Relaxed structures: Fm-3m HfN(100) on Pm-3m Ni3Si(110)

10 cells of HfN(100) on 6 of Ni3Si(110), with [021] along [1-10]; the film is strained by +2.8% and −3.1% in the plane and +0.2% along its normal. The learned potential PET-MAD placed the film on the substrate, for up to three pairs of terminations. DFT then relaxed up to 6 Å on each side of the interface, with the rest of the substrate held and the rest of the film rigid, and the same atoms of each slab alone.

The interface (60 Hf, 60 N, 90 Ni and 30 Si atoms), relaxed in r2SCAN+rVV10:
240
Lattice="0 9.7804 0 -10.3737 0 0 0 0 38.4" pbc="T T F"
Ni -6.916 0.004 6.993
Ni -3.458 0.004 6.993
Ni -0.001 0.004 6.993
Ni -6.916 4.894 6.993
Ni -3.458 4.894 6.993
Ni -0.001 4.894 6.993
Si -6.915 2.448 7.091
Si -3.457 2.448 7.091
Si 0 2.448 7.091
Si -6.915 7.338 7.091
Si -3.457 7.338 7.091
Si 0 7.338 7.091
Ni -8.645 1.234 8.101
Ni -5.187 1.234 8.101
Ni -1.729 1.234 8.101
Ni -8.645 3.662 8.101
Ni -5.187 3.662 8.101
Ni -1.73 3.662 8.101
Ni -8.645 6.124 8.101
Ni -5.187 6.124 8.101
Ni -1.729 6.124 8.101
Ni -8.645 8.552 8.101
Ni -5.187 8.552 8.101
Ni -1.73 8.552 8.101
Si -10.372 0.002 9.357
Si -6.914 0.002 9.357
Si -3.456 0.002 9.357
Ni -6.916 2.447 9.408
Ni -3.458 2.447 9.408
Ni 0 2.447 9.408
Si -10.372 4.892 9.357
Si -6.914 4.892 9.357
Si -3.456 4.892 9.357
Ni -6.916 7.337 9.408
Ni -3.458 7.337 9.408
Ni 0 7.337 9.408
Ni -8.645 1.218 10.581
Ni -5.187 1.218 10.581
Ni -1.73 1.218 10.581
Ni -8.645 3.673 10.582
Ni -5.187 3.673 10.582
Ni -1.729 3.673 10.582
Ni -8.645 6.108 10.581
Ni -5.187 6.108 10.581
Ni -1.73 6.108 10.581
Ni -8.645 8.563 10.582
Ni -5.187 8.563 10.582
Ni -1.729 8.563 10.582
Ni -6.916 0 11.802
Ni -3.458 0 11.802
Ni 0 0 11.802
Si -6.916 2.445 11.802
Si -3.458 2.445 11.802
Si 0 2.445 11.802
Ni -6.916 4.89 11.802
Ni -3.458 4.89 11.802
Ni 0 4.89 11.802
Si -6.916 7.335 11.802
Si -3.458 7.335 11.802
Si 0 7.335 11.802
Ni -1.726 8.511 12.936
Ni -8.624 1.236 13.037
Ni -5.179 3.637 12.977
Ni -1.726 3.62 13.04
Ni -5.171 6.11 12.966
Ni -8.659 6.152 12.95
Ni -5.193 1.226 13.084
Ni -1.734 1.174 13.102
Ni -8.662 3.712 13.09
Ni -1.727 6.074 13.073
Ni -8.629 8.586 13.059
Ni -5.19 8.583 13.051
Si -10.325 0.01 14.2
Si -6.935 4.87 14.223
Si -3.417 4.856 14.205
Si -0.056 4.871 14.237
Ni -6.888 7.311 14.173
Ni -3.462 7.361 14.206
Ni -0.004 7.362 14.236
Si -6.906 0.004 14.283
Si -3.504 0.031 14.251
Ni -10.334 2.402 14.262
Ni -3.429 2.424 14.326
Ni -6.969 2.469 14.273
Ni -5.24 3.67 15.34
Ni -8.718 5.969 15.304
Ni -5.158 6.048 15.337
Ni -1.753 8.719 15.277
Ni -1.6 3.693 15.53
Ni -8.546 1.164 15.564
Ni -5.271 1.264 15.588
Ni -1.595 1.321 15.644
Ni -1.785 6.224 15.575
Ni -8.501 8.446 15.552
Ni -5.163 8.571 15.566
Ni -8.827 3.611 15.674
Si -6.848 7.145 16.425
Si -0.002 7.302 16.548
Ni -3.442 4.741 16.559
Si -3.546 7.332 16.557
Ni -10.225 9.63 16.564
Ni -3.36 0.179 16.678
Si -3.467 2.443 16.686
Ni -7.014 4.843 16.688
Si -7.002 2.478 16.772
Si -10.324 2.368 16.907
Ni -6.808 9.709 16.92
Ni -0.292 5.05 17.023
Ni -8.68 6.381 17.617
Ni -1.73 8.264 17.558
Ni -5.225 3.707 17.669
Ni -5.141 6.122 17.712
Ni -1.281 0.75 18.113
Ni -8.527 1.248 18.064
Ni -5.14 1.419 18.067
Ni -1.813 3.299 18.071
Ni -8.894 3.886 18.131
Ni -2.596 6.022 18.243
Ni -4.525 8.69 18.214
Ni -6.942 7.871 18.435
Hf -9.557 8.671 18.909
Hf -3.081 1.103 19.82
Hf -7.037 3.074 19.766
Hf -4.005 4.093 19.829
Hf -0.81 5.085 19.818
Hf -10.241 2.082 19.903
Hf -6.255 0.062 19.958
N -0.952 0.157 20.036
N -8.211 1.086 20.044
N -5.084 2.03 20.036
Hf -8.095 5.989 20.004
Hf -1.982 7.971 20.018
N -1.955 3.105 20.058
N -9.167 4.041 20.094
Hf -5.04 6.925 20.079
N -4.034 8.903 20.148
N -6.125 4.996 20.218
N -2.915 5.996 20.164
N -10.241 7.034 20.187
N -7.074 7.883 20.302
N -6.121 0.123 22.237
Hf -8.212 1.075 22.226
N -2.99 1.106 22.173
N -10.242 2.076 22.185
N -7.137 3.029 22.208
N -4.011 4.026 22.181
N -0.873 5.014 22.202
Hf -0.883 0.127 22.266
Hf -5.068 2.082 22.287
Hf -1.94 3.055 22.257
Hf -9.192 4.021 22.291
N -8.175 5.982 22.281
Hf -2.943 5.966 22.338
Hf -10.219 6.998 22.308
N -5.033 6.952 22.305
N -1.947 7.957 22.263
Hf -4.034 8.945 22.332
Hf -6.083 4.98 22.363
Hf -7.174 7.949 22.36
N -9.217 8.932 22.391
Hf -6.09 0.128 24.545
N -8.173 1.095 24.544
Hf -2.988 1.11 24.525
Hf -10.251 2.084 24.526
Hf -7.124 3.052 24.543
Hf -4.014 4.019 24.528
Hf -0.909 5.001 24.544
Hf -1.941 7.949 24.546
N -0.905 0.123 24.555
N -5.062 2.07 24.565
N -1.943 3.051 24.554
N -9.206 4.025 24.564
N -6.094 5.007 24.614
Hf -8.172 5.97 24.566
N -2.978 5.987 24.591
N -10.24 6.97 24.588
Hf -5.046 6.953 24.561
N -7.14 7.948 24.606
Hf -9.217 8.931 24.597
N -4.015 8.921 24.583
N -6.095 0.119 26.814
Hf -0.908 0.119 26.814
Hf -8.169 1.097 26.814
N -2.982 1.097 26.814
N -10.244 2.075 26.814
Hf -5.057 2.075 26.814
N -7.132 3.053 26.814
Hf -1.945 3.053 26.814
Hf -9.207 4.031 26.814
N -4.02 4.031 26.814
Hf -6.095 5.01 26.814
N -0.908 5.01 26.814
N -8.169 5.987 26.814
Hf -2.982 5.987 26.814
Hf -10.244 6.966 26.814
N -5.057 6.966 26.814
Hf -7.132 7.944 26.814
N -1.945 7.944 26.814
N -9.207 8.922 26.814
Hf -4.02 8.922 26.814
Hf -6.093 0.118 29.065
N -0.905 0.119 29.086
N -8.166 1.097 29.086
Hf -2.981 1.096 29.065
Hf -10.242 2.074 29.065
N -5.054 2.075 29.086
Hf -7.13 3.052 29.065
N -1.942 3.053 29.086
N -9.204 4.031 29.086
Hf -4.018 4.03 29.065
N -6.092 5.009 29.086
Hf -0.906 5.008 29.065
Hf -8.168 5.986 29.065
N -2.98 5.987 29.086
N -10.241 6.965 29.086
Hf -5.056 6.964 29.065
N -7.129 7.943 29.086
Hf -1.943 7.942 29.065
Hf -9.205 8.92 29.065
N -4.017 8.921 29.086
Hf -0.903 0.12 31.226
Hf -8.164 1.098 31.226
Hf -5.052 2.076 31.226
Hf -1.94 3.054 31.226
Hf -9.202 4.032 31.226
Hf -6.09 5.01 31.226
Hf -2.978 5.988 31.226
Hf -10.239 6.966 31.226
Hf -7.127 7.944 31.226
Hf -4.015 8.922 31.226
N -6.089 0.121 31.427
N -2.977 1.099 31.427
N -10.238 2.077 31.427
N -7.126 3.055 31.427
N -4.014 4.033 31.427
N -0.902 5.011 31.427
N -8.164 5.989 31.427
N -5.052 6.967 31.427
N -1.94 7.945 31.427
N -9.201 8.923 31.427

The strained slab of Fm-3m HfN(100) alone (60 Hf and 60 N atoms), relaxed in r2SCAN+rVV10:
120
Lattice="0 9.7804 0 -10.3737 0 0 0 0 25.6" pbc="T T F"
N -0.889 0.102 7.086
N -8.151 1.081 7.086
N -5.039 2.059 7.086
N -1.926 3.037 7.086
N -9.188 4.015 7.086
N -6.076 4.993 7.086
N -2.964 5.971 7.086
N -10.225 6.949 7.086
N -7.113 7.927 7.086
N -4.001 8.905 7.086
Hf -6.076 0.102 7.277
Hf -2.964 1.081 7.277
Hf -10.225 2.059 7.277
Hf -7.113 3.037 7.277
Hf -4.001 4.015 7.277
Hf -0.889 4.993 7.277
Hf -8.151 5.971 7.277
Hf -5.039 6.949 7.277
Hf -1.926 7.927 7.277
Hf -9.188 8.905 7.277
N -6.076 0.103 9.385
Hf -0.889 0.103 9.45
Hf -8.15 1.081 9.45
N -2.964 1.081 9.385
N -10.225 2.059 9.384
Hf -5.038 2.059 9.45
N -7.113 3.037 9.384
Hf -1.926 3.037 9.45
Hf -9.188 4.015 9.45
N -4.001 4.015 9.385
Hf -6.076 4.993 9.45
N -0.889 4.993 9.385
N -8.15 5.971 9.384
Hf -2.964 5.971 9.45
Hf -10.225 6.949 9.45
N -5.038 6.949 9.384
Hf -7.113 7.927 9.45
N -1.926 7.927 9.384
N -9.188 8.905 9.384
Hf -4.001 8.905 9.45
Hf -6.075 0.103 11.615
Hf -2.963 1.081 11.615
Hf -10.225 2.059 11.615
Hf -7.113 3.037 11.614
Hf -4 4.015 11.615
Hf -0.889 4.993 11.615
Hf -8.15 5.971 11.615
Hf -5.038 6.949 11.615
Hf -1.926 7.927 11.615
Hf -9.188 8.905 11.615
N -0.889 0.103 11.723
N -8.15 1.081 11.723
N -5.038 2.059 11.723
N -1.926 3.037 11.723
N -9.188 4.015 11.723
N -6.075 4.993 11.723
N -2.963 5.971 11.723
N -10.225 6.949 11.723
N -7.113 7.927 11.723
N -4 8.905 11.723
N -6.075 0.103 13.924
Hf -0.888 0.103 13.924
Hf -8.15 1.081 13.924
N -2.963 1.081 13.924
N -10.225 2.059 13.924
Hf -5.038 2.059 13.924
N -7.112 3.037 13.924
Hf -1.926 3.037 13.924
Hf -9.187 4.015 13.924
N -4 4.015 13.924
Hf -6.075 4.993 13.924
N -0.888 4.993 13.924
N -8.15 5.971 13.924
Hf -2.963 5.971 13.924
Hf -10.225 6.949 13.924
N -5.038 6.949 13.924
Hf -7.112 7.927 13.924
N -1.926 7.927 13.924
N -9.187 8.905 13.924
Hf -4 8.905 13.924
Hf -6.073 0.102 16.175
N -0.885 0.102 16.197
N -8.147 1.081 16.197
Hf -2.961 1.08 16.175
Hf -10.223 2.058 16.175
N -5.035 2.059 16.197
Hf -7.111 3.036 16.175
N -1.923 3.037 16.197
N -9.184 4.015 16.197
Hf -3.999 4.014 16.175
N -6.072 4.993 16.197
Hf -0.886 4.992 16.175
Hf -8.148 5.97 16.175
N -2.96 5.971 16.197
N -10.222 6.949 16.197
Hf -5.036 6.948 16.175
N -7.11 7.927 16.197
Hf -1.924 7.926 16.175
Hf -9.185 8.904 16.175
N -3.997 8.905 16.197
Hf -0.883 0.104 18.336
Hf -8.145 1.082 18.336
Hf -5.033 2.06 18.336
Hf -1.921 3.038 18.336
Hf -9.182 4.016 18.336
Hf -6.07 4.994 18.336
Hf -2.958 5.972 18.336
Hf -10.22 6.95 18.336
Hf -7.107 7.928 18.336
Hf -3.995 8.906 18.336
N -6.069 0.105 18.537
N -2.957 1.083 18.537
N -10.219 2.061 18.537
N -7.107 3.039 18.537
N -3.995 4.017 18.537
N -0.883 4.995 18.537
N -8.144 5.973 18.537
N -5.032 6.951 18.537
N -1.92 7.929 18.537
N -9.181 8.907 18.537

The interface (60 Hf, 60 N, 90 Ni and 30 Si atoms), relaxed in r2SCAN+rVV10:
240
Lattice="0 9.7804 0 -10.3737 0 0 0 0 38.4" pbc="T T F"
Ni -8.644 4.085 6.738
Ni -5.186 4.085 6.738
Ni -1.728 4.085 6.738
Ni -8.644 8.975 6.738
Ni -5.186 8.975 6.738
Ni -1.728 8.975 6.738
Ni -10.373 2.481 7.718
Ni -6.915 2.481 7.718
Ni -3.457 2.481 7.718
Ni -10.373 7.371 7.718
Ni -6.915 7.371 7.718
Ni -3.457 7.371 7.718
Si -10.373 0.057 7.821
Si -6.915 0.057 7.821
Si -3.457 0.057 7.821
Si -10.373 4.947 7.821
Si -6.915 4.947 7.821
Si -3.457 4.947 7.821
Ni -8.645 1.178 8.847
Ni -5.187 1.178 8.847
Ni -1.73 1.178 8.847
Ni -8.645 6.068 8.847
Ni -5.187 6.068 8.847
Ni -1.73 6.068 8.847
Ni -8.645 3.602 9.014
Ni -5.187 3.602 9.014
Ni -1.729 3.602 9.014
Ni -8.645 8.492 9.014
Ni -5.187 8.492 9.014
Ni -1.729 8.492 9.014
Ni -6.916 0.012 10.18
Ni -3.459 0.012 10.18
Ni -0.001 0.012 10.18
Si -10.371 2.437 10.157
Si -6.913 2.437 10.157
Si -3.455 2.437 10.157
Ni -6.916 4.903 10.18
Ni -3.459 4.903 10.18
Ni -0.001 4.903 10.18
Si -10.371 7.327 10.157
Si -6.913 7.327 10.157
Si -3.455 7.327 10.157
Ni -8.645 1.244 11.359
Ni -5.187 1.244 11.359
Ni -1.729 1.244 11.359
Ni -8.645 3.684 11.408
Ni -5.187 3.684 11.408
Ni -1.729 3.684 11.408
Ni -8.645 6.135 11.359
Ni -5.187 6.135 11.359
Ni -1.729 6.135 11.359
Ni -8.645 8.575 11.408
Ni -5.187 8.575 11.408
Ni -1.729 8.575 11.408
Si -6.916 0 12.601
Si -3.458 0 12.601
Si 0 0 12.601
Ni -6.916 2.445 12.601
Ni -3.458 2.445 12.601
Ni 0 2.445 12.601
Si -6.916 4.89 12.601
Si -3.458 4.89 12.601
Si 0 4.89 12.601
Ni -6.916 7.335 12.601
Ni -3.458 7.335 12.601
Ni 0 7.335 12.601
Ni -8.643 1.218 13.787
Ni -1.724 1.189 13.786
Ni -8.642 3.698 13.812
Ni -5.222 3.676 13.835
Ni -1.716 3.655 13.819
Ni -5.195 6.123 13.839
Ni -1.741 6.106 13.823
Ni -8.619 8.543 13.827
Ni -5.178 8.57 13.826
Ni -5.183 1.236 13.855
Ni -8.638 6.135 13.894
Ni -1.745 8.517 13.908
Ni -6.923 0.009 15.02
Si -3.451 2.429 14.988
Si -10.36 2.468 14.967
Si -6.945 2.452 15.036
Ni -3.468 4.874 14.99
Ni -10.341 9.723 15.002
Ni -3.436 0.01 15.07
Ni -6.932 4.94 15.096
Ni -0.024 4.954 15.062
Si -10.365 7.32 15.058
Si -6.895 7.323 15.05
Si -3.486 7.355 15.052
Ni -1.575 1.229 16.182
Ni -8.698 1.253 16.206
Ni -8.688 3.693 16.202
Ni -1.775 3.667 16.213
Ni -5.187 8.509 16.25
Ni -5.233 3.586 16.258
Ni -5.102 6.047 16.333
Ni -1.829 6.195 16.313
Ni -8.615 8.49 16.26
Ni -5.243 1.195 16.367
Ni -1.517 8.559 16.515
Ni -8.763 6.108 16.572
Si -6.956 0.166 17.326
Si -3.556 4.762 17.343
Si -3.233 9.726 17.326
Ni -3.383 2.226 17.375
Si -6.885 4.83 17.447
Si -0.334 4.987 17.385
Si -10.096 9.753 17.441
Ni -10.34 2.542 17.492
Ni -6.746 7.173 17.547
Ni -7.313 2.473 17.697
Ni -3.477 7.355 17.656
Ni -0.06 7.269 18.211
Ni -1.469 0.911 18.521
Ni -5.235 3.067 18.538
Ni -8.938 4.383 18.486
Ni -5.037 9.306 18.476
Ni -1.959 3.659 18.566
Ni -8.224 8.643 18.567
Hf -2.418 8.521 19.99
Hf -1.323 5.641 20.149
Hf -8.524 6.534 20.13
Hf -6.627 0.722 20.158
Hf -3.44 1.699 20.158
Hf -0.179 2.692 20.206
Hf -5.497 7.507 20.163
Hf -7.441 3.614 20.273
Hf -4.384 4.67 20.262
N -3.382 6.591 20.344
N -0.343 7.573 20.291
Hf -9.736 9.542 20.297
N -4.476 9.53 20.35
N -1.366 0.713 20.417
N -5.446 2.639 20.419
N -2.337 3.651 20.439
N -9.559 4.62 20.389
N -6.461 5.589 20.44
N -7.615 8.54 20.417
N -8.615 1.681 20.457
N -1.312 5.604 22.432
N -8.589 6.583 22.446
N -5.479 7.564 22.448
N -2.378 8.539 22.426
N -6.525 0.707 22.466
N -3.406 1.694 22.461
N -0.278 2.669 22.482
N -7.533 3.641 22.513
N -4.415 4.627 22.478
N -9.637 9.51 22.512
Hf -1.367 0.707 22.58
Hf -8.591 1.687 22.621
Hf -5.456 2.659 22.597
Hf -2.332 3.651 22.58
Hf -9.599 4.634 22.59
Hf -6.498 5.61 22.616
Hf -3.389 6.604 22.588
Hf -0.306 7.553 22.562
Hf -7.559 8.529 22.571
Hf -4.451 9.508 22.556
Hf -6.507 0.71 24.793
N -1.327 0.711 24.848
Hf -3.398 1.683 24.789
Hf -0.283 2.671 24.796
Hf -7.545 3.647 24.799
Hf -4.432 4.63 24.782
Hf -1.323 5.61 24.776
Hf -8.587 6.577 24.785
Hf -5.464 7.555 24.78
N -0.288 7.559 24.84
N -7.551 8.535 24.844
Hf -2.366 8.531 24.784
Hf -9.638 9.511 24.789
N -4.436 9.514 24.84
N -8.584 1.685 24.878
N -5.47 2.665 24.857
N -2.362 3.644 24.851
N -9.624 4.624 24.853
N -6.511 5.602 24.878
N -3.396 6.579 24.859
N -6.511 0.711 27.071
Hf -1.324 0.711 27.071
Hf -8.585 1.689 27.071
N -3.399 1.689 27.071
Hf -5.473 2.667 27.071
N -0.287 2.667 27.071
N -7.548 3.645 27.071
Hf -2.361 3.645 27.071
Hf -9.623 4.623 27.071
N -4.436 4.623 27.071
Hf -6.511 5.601 27.071
N -1.324 5.601 27.071
N -8.585 6.58 27.071
Hf -3.399 6.58 27.071
N -5.473 7.558 27.071
Hf -0.287 7.558 27.071
Hf -7.548 8.536 27.071
N -2.361 8.536 27.071
N -9.623 9.514 27.071
Hf -4.436 9.514 27.071
Hf -6.509 0.71 29.321
N -1.321 0.711 29.343
N -8.583 1.689 29.343
Hf -3.397 1.688 29.321
N -5.471 2.667 29.343
Hf -0.285 2.666 29.321
Hf -7.546 3.644 29.321
N -2.358 3.645 29.343
N -9.62 4.623 29.343
Hf -4.434 4.622 29.321
N -6.508 5.601 29.343
Hf -1.322 5.6 29.321
Hf -8.584 6.578 29.321
N -3.396 6.579 29.343
Hf -5.472 7.556 29.321
N -0.284 7.557 29.343
N -7.545 8.535 29.343
Hf -2.36 8.534 29.321
Hf -9.621 9.512 29.321
N -4.433 9.513 29.343
Hf -1.319 0.712 31.483
Hf -8.581 1.69 31.483
Hf -5.468 2.668 31.483
Hf -2.356 3.646 31.483
Hf -9.618 4.624 31.483
Hf -6.506 5.602 31.483
Hf -3.394 6.58 31.483
Hf -0.282 7.558 31.483
Hf -7.543 8.536 31.483
Hf -4.431 9.514 31.483
N -6.505 0.713 31.684
N -3.393 1.691 31.684
N -0.281 2.669 31.684
N -7.542 3.647 31.684
N -4.43 4.625 31.684
N -1.318 5.603 31.684
N -8.58 6.581 31.684
N -5.468 7.559 31.684
N -2.356 8.537 31.684
N -9.617 9.515 31.684

The interface (60 Hf, 60 N, 90 Ni and 30 Si atoms), relaxed in r2SCAN+rVV10:
240
Lattice="0 9.7804 0 -10.3737 0 0 0 0 38.4" pbc="T T F"
Ni -8.644 1.194 6.949
Ni -5.186 1.194 6.949
Ni -1.728 1.194 6.949
Ni -8.643 3.703 6.948
Ni -5.185 3.703 6.948
Ni -1.727 3.703 6.948
Ni -8.644 6.084 6.949
Ni -5.186 6.084 6.949
Ni -1.728 6.084 6.949
Ni -8.643 8.593 6.948
Ni -5.185 8.593 6.948
Ni -1.727 8.593 6.948
Si -10.371 0.003 8.006
Si -6.913 0.003 8.006
Si -3.455 0.003 8.006
Si -10.371 4.893 8.006
Si -6.913 4.893 8.006
Si -3.455 4.893 8.006
Ni -6.915 2.448 8.089
Ni -3.457 2.448 8.089
Ni 0.001 2.448 8.089
Ni -6.915 7.338 8.089
Ni -3.457 7.338 8.089
Ni 0.001 7.338 8.089
Ni -8.645 1.224 9.309
Ni -5.187 1.224 9.309
Ni -1.729 1.224 9.309
Ni -8.644 3.669 9.31
Ni -5.186 3.669 9.31
Ni -1.728 3.669 9.31
Ni -8.645 6.115 9.309
Ni -5.187 6.115 9.309
Ni -1.729 6.115 9.309
Ni -8.644 8.559 9.31
Ni -5.186 8.559 9.31
Ni -1.728 8.559 9.31
Ni -6.916 0.001 10.502
Ni -3.458 0.001 10.502
Ni 0 0.001 10.502
Si -10.371 2.446 10.502
Si -6.913 2.446 10.502
Si -3.455 2.446 10.502
Ni -6.916 4.891 10.502
Ni -3.458 4.891 10.502
Ni 0 4.891 10.502
Si -10.371 7.337 10.502
Si -6.913 7.337 10.502
Si -3.455 7.337 10.502
Ni -8.645 1.223 11.722
Ni -5.187 1.223 11.722
Ni -1.729 1.223 11.722
Ni -8.645 3.668 11.722
Ni -5.187 3.668 11.722
Ni -1.729 3.668 11.722
Ni -8.645 6.113 11.722
Ni -5.187 6.113 11.722
Ni -1.729 6.113 11.722
Ni -8.645 8.558 11.722
Ni -5.187 8.558 11.722
Ni -1.729 8.558 11.722
Si -6.911 0.002 12.903
Si -3.458 0 12.872
Ni -6.906 2.448 12.938
Ni -0.02 2.471 12.947
Si -6.885 4.886 12.887
Si -3.457 4.89 12.95
Si -0.029 4.895 12.888
Ni -6.896 7.308 12.948
Ni -0.009 7.332 12.938
Si -0.004 9.778 12.903
Ni -3.436 2.433 12.958
Ni -3.479 7.348 12.958
Ni -5.162 1.211 14.136
Ni -8.646 3.686 14.124
Ni -8.643 6.095 14.126
Ni -1.754 8.569 14.136
Ni -8.714 1.241 14.163
Ni -1.683 1.235 14.218
Ni -1.775 3.679 14.215
Ni -5.137 6.101 14.216
Ni -8.575 8.54 14.163
Ni -5.234 8.545 14.218
Ni -5.108 3.621 14.25
Ni -1.808 6.16 14.252
Ni -6.953 0.12 15.323
Si -6.927 2.438 15.252
Ni -6.841 4.855 15.297
Ni -0.074 4.928 15.299
Si -10.361 7.343 15.25
Ni -10.337 9.66 15.322
Ni -3.459 9.779 15.271
Si -0.037 2.518 15.384
Si -6.876 7.261 15.389
Si -3.371 2.432 15.483
Ni -3.456 4.887 15.492
Si -3.543 7.347 15.481
Ni -8.664 3.696 16.5
Ni -8.624 6.085 16.504
Ni -5.128 1.309 16.609
Ni -1.791 8.471 16.61
Ni -1.395 1.197 16.745
Ni -8.841 1.252 16.675
Ni -8.45 8.527 16.675
Ni -5.519 8.583 16.743
Ni -1.756 3.661 16.832
Ni -5.144 6.116 16.837
Ni -4.952 3.665 16.958
Ni -1.976 6.113 16.971
Si -3.458 0.004 17.422
Si -6.886 4.83 17.502
Si -0.028 4.952 17.506
Si -6.997 0.281 17.609
Ni -6.972 2.558 17.602
Ni -10.324 7.221 17.599
Si -10.293 9.496 17.609
Si -3.455 4.873 18.058
Ni -3.07 2.118 18.189
Ni -10.073 2.799 18.211
Ni -7.197 6.987 18.203
Ni -3.846 7.675 18.195
Hf -8.638 4.885 19.773
Hf -7.639 1.885 19.933
Hf -4.664 2.895 19.921
Hf -1.388 3.864 19.893
Hf -5.518 5.909 19.89
Hf -2.243 6.878 19.913
Hf -9.638 7.886 19.929
Hf -0.361 0.944 19.99
N -3.453 4.888 20.036
Hf -6.543 8.829 19.988
N -2.462 1.965 20.146
N -9.669 2.91 20.148
N -7.611 6.863 20.144
N -4.443 7.808 20.148
Hf -3.452 9.778 20.074
N -5.508 0.963 20.242
N -6.601 3.934 20.194
N -0.305 5.838 20.194
N -1.397 8.809 20.242
N -8.64 9.776 20.233
N -4.507 2.942 22.242
N -1.386 3.906 22.221
N -8.639 4.886 22.212
N -5.52 5.867 22.221
N -2.398 6.83 22.241
N -0.349 0.979 22.268
N -7.612 1.956 22.256
Hf -2.437 1.971 22.346
Hf -9.681 2.937 22.334
Hf -6.587 3.917 22.348
Hf -3.453 4.887 22.303
Hf -0.318 5.856 22.347
Hf -7.598 6.835 22.334
N -9.667 7.816 22.255
Hf -4.467 7.801 22.344
N -6.557 8.793 22.267
N -3.452 9.776 22.297
Hf -5.544 0.98 22.39
Hf -1.361 8.792 22.389
Hf -8.64 9.776 22.384
Hf -0.337 0.975 24.574
Hf -7.603 1.959 24.576
N -2.412 1.954 24.619
N -9.678 2.932 24.613
Hf -4.494 2.938 24.565
N -6.567 3.912 24.633
Hf -1.381 3.912 24.56
Hf -8.639 4.886 24.571
N -3.452 4.886 24.598
Hf -5.523 5.86 24.56
N -0.337 5.86 24.633
N -7.6 6.84 24.613
Hf -2.409 6.834 24.565
Hf -9.674 7.813 24.576
N -4.492 7.818 24.619
Hf -6.566 8.796 24.574
N -8.639 9.776 24.647
Hf -3.452 9.776 24.576
N -5.526 0.974 24.652
N -1.379 8.798 24.652
Hf -5.527 0.974 26.849
N -0.34 0.974 26.849
N -7.602 1.952 26.849
Hf -2.415 1.952 26.849
Hf -9.676 2.93 26.849
N -4.489 2.93 26.849
Hf -6.564 3.908 26.849
N -1.377 3.908 26.849
N -8.639 4.886 26.849
Hf -3.452 4.886 26.849
N -5.527 5.864 26.849
Hf -0.34 5.864 26.849
Hf -7.602 6.842 26.849
N -2.415 6.842 26.849
N -9.676 7.82 26.849
Hf -4.489 7.82 26.849
N -6.564 8.798 26.849
Hf -1.377 8.798 26.849
Hf -8.639 9.776 26.849
N -3.452 9.776 26.849
N -5.524 0.974 29.121
Hf -0.338 0.973 29.099
Hf -7.6 1.951 29.099
N -2.412 1.952 29.121
N -9.674 2.93 29.121
Hf -4.488 2.929 29.099
N -6.561 3.908 29.121
Hf -1.376 3.907 29.099
Hf -8.637 4.885 29.099
N -3.449 4.886 29.121
Hf -5.525 5.863 29.099
N -0.337 5.864 29.121
N -7.599 6.842 29.121
Hf -2.413 6.841 29.099
Hf -9.675 7.819 29.099
N -4.487 7.82 29.121
Hf -6.562 8.797 29.099
N -1.375 8.798 29.121
N -8.636 9.776 29.121
Hf -3.45 9.775 29.099
Hf -5.522 0.975 31.261
Hf -2.41 1.953 31.261
Hf -9.671 2.931 31.261
Hf -6.559 3.909 31.261
Hf -3.447 4.887 31.261
Hf -0.335 5.865 31.261
Hf -7.597 6.843 31.261
Hf -4.485 7.821 31.261
Hf -1.372 8.799 31.261
Hf -8.634 9.777 31.261
N -0.334 0.976 31.462
N -7.596 1.954 31.462
N -4.484 2.932 31.462
N -1.372 3.91 31.462
N -8.633 4.888 31.462
N -5.521 5.866 31.462
N -2.409 6.844 31.462
N -9.671 7.822 31.462
N -6.559 8.8 31.462
N -3.446 9.778 31.462
